Relaxed point defects in WS3Cs (C2/m)

Each is one defect in a periodic cell, named by the atoms that it adds and removes. Nearby atoms may have rearranged, and its site needn't be the most stable one. Unless it was free, the lattice is the bulk crystal's, which may come from another functional.

One W vacancy (Cs12S36W11), relaxed in r2SCAN+rVV10:
59
Lattice="12.0343 0 -0.0322 0.1253 0 -12.7215 -18.0515 11.2829 0.0483" pbc="T T T"
S -3.145 3.741 -11.414
W -5.311 3.752 -11.395
W -11.328 7.531 -11.379
S -9.162 7.541 -11.398
S 0.333 0 -10.868
Cs 8.606 0 -10.901
Cs 2.452 3.824 -10.889
Cs -3.565 7.459 -10.873
S 6.123 2.291 -9.58
S -5.925 5.21 -9.552
S 0.093 6.073 -9.568
S -11.929 8.992 -9.532
S 0.345 1.465 -9.286
S -5.672 9.818 -9.27
Cs 3.67 0 -8.468
Cs -2.253 3.736 -8.203
Cs -8.27 7.547 -8.187
S 9.468 0 -7.657
W 5.513 3.748 -7.732
S 3.35 3.76 -7.713
S -2.668 7.523 -7.697
W -0.504 7.535 -7.716
W 11.645 0 -7.609
S 6.049 1.922 -6.407
S -5.929 5.554 -6.365
S 0.088 5.729 -6.381
S -12.003 9.361 -6.359
S 0.179 1.852 -6.297
S -5.839 9.431 -6.281
S 2.957 0 -5.074
W 0.785 0 -5.041
W -5.403 3.727 -5.029
S -3.238 3.679 -5.029
W -11.42 7.556 -5.013
S -9.256 7.604 -5.013
Cs 8.352 0 -4.505
Cs 2.49 3.82 -4.509
Cs -3.527 7.463 -4.493
S 0.136 1.474 -3.274
S -5.882 9.809 -3.257
S 5.948 2.289 -3.228
S -5.962 5.207 -3.184
S 0.055 6.076 -3.2
S -12.103 8.994 -3.18
Cs -2.212 3.691 -1.855
Cs -8.229 7.592 -1.839
Cs 3.468 0 -1.653
W 11.577 0 -1.492
S 9.399 0 -1.363
W 5.453 3.768 -1.365
S 3.295 3.837 -1.313
S -2.722 7.446 -1.297
W -0.564 7.515 -1.349
S 0.33 1.638 -0.164
S -5.688 9.644 -0.148
S 6.007 1.94 -0.034
S -5.972 5.577 -0.007
S 0.045 5.706 -0.023
S -12.045 9.343 0.014
